Relaxed structures from a DFT study of Ta at the Σ5 (210)[001] symmetric tilt grain boundary in fcc Cu

They can include metastable forms and reference structures, such as a clean host or a free molecule. Learned potentials proposed many of the starting structures, and made any amorphous part.

A bicrystal and its third vector (Cu179Ta), relaxed in r2SCAN:
180
Lattice="10.727 0 0 3.5757 7.9954 0.0001 0.0001 0.0002 24.7474" pbc="T T T"
Cu 2.684 3.897 0
Cu 6.261 3.899 0
Cu 9.829 3.9 0
Cu 4.47 7.893 0
Cu 8.049 7.888 0
Cu 11.619 7.89 0
Cu 4.47 2.347 1.132
Cu 8.044 2.35 1.133
Cu 11.618 2.349 1.133
Cu 6.258 6.346 1.133
Cu 9.832 6.343 1.134
Cu 13.407 6.345 1.134
Cu 2.682 0.76 1.669
Cu 6.258 0.759 1.671
Cu 9.83 0.759 1.67
Cu 4.47 4.758 1.676
Cu 8.044 4.759 1.68
Cu 11.62 4.757 1.67
Cu 2.683 3.193 2.557
Cu 6.257 3.193 2.562
Cu 9.832 3.195 2.562
Cu 4.469 7.189 2.56
Cu 8.045 7.192 2.563
Cu 11.62 7.189 2.563
Cu 0.893 1.551 3.399
Cu 4.471 1.554 3.402
Cu 8.044 1.554 3.402
Cu 2.679 5.55 3.405
Cu 6.256 5.553 3.406
Cu 9.836 5.554 3.407
Cu 4.469 3.971 4.16
Cu 8.045 3.973 4.157
Cu 11.62 3.97 4.156
Cu 6.256 7.969 4.155
Cu 9.834 7.971 4.157
Cu 13.407 7.969 4.156
Cu 2.679 2.374 4.957
Cu 6.259 2.377 4.968
Cu 9.833 2.374 4.965
Cu 4.466 6.371 4.971
Cu 8.045 6.371 4.97
Cu 11.623 6.37 4.973
Cu 0.889 0.771 5.777
Cu 4.471 0.773 5.775
Cu 8.047 0.771 5.78
Cu 2.686 4.761 5.786
Cu 6.253 4.771 5.788
Cu 9.832 4.765 5.784
Cu 4.466 3.17 6.565
Cu 8.044 3.179 6.559
Cu 11.623 3.17 6.562
Cu 6.255 7.175 6.56
Cu 9.835 7.169 6.559
Cu 13.406 7.166 6.563
Cu 2.679 1.574 7.36
Cu 6.264 1.575 7.37
Cu 9.826 1.576 7.371
Cu 4.464 5.565 7.386
Cu 8.045 5.571 7.379
Cu 11.623 5.553 7.371
Cu 2.677 3.96 8.209
Cu 6.256 3.973 8.188
Cu 9.835 3.968 8.191
Cu 4.455 7.976 8.169
Cu 8.053 7.976 8.164
Cu 11.624 7.963 8.178
Cu 4.476 2.391 8.945
Cu 8.046 2.396 8.95
Cu 6.246 6.397 8.937
Cu 9.859 6.38 8.935
Cu 13.389 6.371 8.944
Cu 11.611 2.392 8.95
Cu 6.281 0.75 9.764
Cu 2.681 0.773 9.757
Cu 9.805 0.751 9.771
Cu 4.465 4.733 9.8
Cu 11.621 4.739 9.809
Cu 8.045 4.778 9.774
Cu 6.292 3.207 10.643
Cu 4.434 7.179 10.611
Cu 8.077 7.194 10.603
Cu 9.796 3.204 10.667
Cu 11.622 7.179 10.704
Cu 2.68 3.158 10.75
Cu 0.836 1.605 11.22
Cu 4.529 1.62 11.219
Cu 8.039 1.593 11.238
Cu 2.685 5.578 11.235
Cu 6.259 5.625 11.228
Cu 9.823 5.599 11.234
Cu 6.229 0.026 12.374
Cu 9.85 0.028 12.373
Ta 2.687 0.109 12.373
Cu 4.515 4.038 12.373
Cu 8.031 4.045 12.373
Cu 11.581 4.048 12.373
Cu 0.836 1.605 13.527
Cu 4.529 1.621 13.527
Cu 8.039 1.593 13.509
Cu 2.685 5.578 13.512
Cu 6.259 5.625 13.519
Cu 9.823 5.599 13.513
Cu 2.68 3.158 13.997
Cu 11.622 7.179 14.044
Cu 6.292 3.207 14.104
Cu 9.796 3.204 14.08
Cu 4.433 7.18 14.135
Cu 8.077 7.194 14.144
Cu 4.465 4.734 14.947
Cu 11.621 4.739 14.938
Cu 2.681 0.773 14.989
Cu 6.281 0.75 14.983
Cu 9.805 0.751 14.976
Cu 8.045 4.779 14.973
Cu 4.476 2.391 15.802
Cu 8.046 2.397 15.797
Cu 11.611 2.393 15.797
Cu 6.246 6.398 15.809
Cu 9.859 6.381 15.812
Cu 13.389 6.372 15.803
Cu 2.677 3.96 16.538
Cu 6.256 3.974 16.559
Cu 9.835 3.968 16.556
Cu 4.455 7.976 16.578
Cu 8.053 7.976 16.583
Cu 11.624 7.963 16.569
Cu 2.679 1.575 17.387
Cu 6.264 1.575 17.377
Cu 9.826 1.576 17.376
Cu 4.464 5.565 17.361
Cu 8.045 5.571 17.368
Cu 11.623 5.554 17.376
Cu 4.466 3.171 18.182
Cu 8.044 3.179 18.187
Cu 11.623 3.17 18.185
Cu 6.255 7.175 18.187
Cu 9.835 7.169 18.188
Cu 13.406 7.167 18.183
Cu 0.889 0.772 18.97
Cu 4.471 0.774 18.972
Cu 8.047 0.772 18.967
Cu 2.686 4.761 18.96
Cu 6.253 4.771 18.959
Cu 9.832 4.765 18.963
Cu 2.679 2.375 19.79
Cu 6.259 2.378 19.778
Cu 9.833 2.374 19.782
Cu 4.466 6.372 19.776
Cu 8.045 6.372 19.777
Cu 11.623 6.37 19.774
Cu 4.469 3.971 20.587
Cu 8.045 3.974 20.59
Cu 11.62 3.97 20.59
Cu 6.256 7.969 20.592
Cu 9.834 7.971 20.589
Cu 13.407 7.969 20.591
Cu 0.893 1.551 21.348
Cu 4.471 1.555 21.345
Cu 8.044 1.554 21.345
Cu 2.679 5.55 21.342
Cu 6.256 5.553 21.34
Cu 9.836 5.554 21.34
Cu 2.683 3.194 22.189
Cu 6.257 3.193 22.185
Cu 9.832 3.195 22.185
Cu 4.469 7.19 22.187
Cu 8.046 7.192 22.184
Cu 11.62 7.19 22.183
Cu 2.682 0.761 23.078
Cu 6.258 0.76 23.076
Cu 9.83 0.76 23.076
Cu 4.47 4.758 23.071
Cu 8.043 4.76 23.067
Cu 11.62 4.758 23.076
Cu 4.471 2.347 23.615
Cu 11.618 2.349 23.614
Cu 8.044 2.35 23.614
Cu 6.258 6.346 23.614
Cu 9.832 6.343 23.613
Cu 13.407 6.345 23.613

A bicrystal and its third vector (Cu59Ta), relaxed in r2SCAN:
60
Lattice="5.3635 -3.9977 0 1.7878 3.9977 0.0001 0.0006 0.0006 24.8812" pbc="T T T"
Cu 0.89 -0.071 0
Cu 4.469 -0.071 0
Cu 2.682 -1.626 1.134
Cu 6.255 -1.625 1.134
Cu 4.467 -3.215 1.687
Cu 2.68 0.787 1.682
Cu 4.469 -0.781 2.565
Cu 2.68 3.22 2.559
Cu 0.891 1.58 3.405
Cu 4.469 1.579 3.407
Cu 2.68 -0.003 4.158
Cu 6.258 -0.005 4.167
Cu 4.468 -1.601 4.977
Cu 2.682 2.397 4.966
Cu 0.896 0.792 5.782
Cu 4.468 0.786 5.78
Cu 2.677 -0.808 6.569
Cu 6.262 -0.811 6.574
Cu 4.467 -2.409 7.375
Cu 2.685 1.584 7.372
Cu 0.896 -0.016 8.188
Cu 4.471 -0.006 8.173
Cu 2.679 -1.594 8.965
Cu 6.264 -1.607 8.952
Cu 4.487 -3.222 9.767
Cu 2.672 0.775 9.801
Cu 4.512 -0.759 10.589
Cu 2.644 3.174 10.7
Cu 0.835 1.598 11.281
Cu 4.536 1.655 11.27
Cu 6.212 0.003 12.441
Ta 2.742 0.113 12.441
Cu 0.835 1.598 13.601
Cu 4.535 1.656 13.611
Cu 2.645 3.175 14.181
Cu 4.512 -0.759 14.293
Cu 4.486 -3.222 15.114
Cu 2.673 0.775 15.081
Cu 2.68 -1.594 15.917
Cu 6.264 -1.606 15.93
Cu 0.897 -0.016 16.694
Cu 4.472 -0.006 16.71
Cu 4.467 -2.409 17.506
Cu 2.686 1.584 17.51
Cu 2.678 -0.808 18.312
Cu 6.263 -0.811 18.307
Cu 0.896 0.792 19.1
Cu 4.469 0.786 19.102
Cu 4.469 -1.601 19.905
Cu 2.682 2.397 19.916
Cu 2.681 -0.004 20.723
Cu 6.258 -0.005 20.715
Cu 0.892 1.58 21.478
Cu 4.47 1.579 21.475
Cu 4.469 -0.781 22.317
Cu 2.681 3.219 22.323
Cu 4.467 -3.215 23.194
Cu 2.681 0.787 23.199
Cu 2.682 -1.626 23.748
Cu 6.255 -1.626 23.748

A bicrystal and its third vector (Cu29Ta), relaxed in r2SCAN:
30
Lattice="3.5757 0 -0.0001 -1.7878 3.9977 0 -0.0009 -0.0006 25.0671" pbc="T T T"
Cu -0.896 3.922 0.001
Cu 0.891 2.361 1.137
Cu 2.679 0.772 1.697
Cu -0.897 3.208 2.567
Cu 0.891 1.571 3.413
Cu 0.891 3.982 4.177
Cu -0.897 2.389 4.983
Cu 0.891 0.783 5.792
Cu 0.891 3.182 6.593
Cu 2.679 1.581 7.391
Cu -0.897 3.982 8.193
Cu 0.891 2.38 8.982
Cu 2.678 0.77 9.815
Cu -0.897 3.199 10.634
Cu 0.891 1.627 11.339
Ta 2.678 0.049 12.534
Cu 0.891 1.628 13.73
Cu -0.897 3.2 14.435
Cu 2.678 0.77 15.254
Cu 0.891 2.38 16.087
Cu -0.897 3.982 16.876
Cu 2.678 1.581 17.678
Cu 0.89 3.182 18.476
Cu 0.89 0.783 19.277
Cu -0.898 2.389 20.086
Cu 0.89 3.982 20.892
Cu 0.89 1.571 21.656
Cu -0.898 3.208 22.502
Cu 2.678 0.772 23.373
Cu 0.89 2.36 23.933
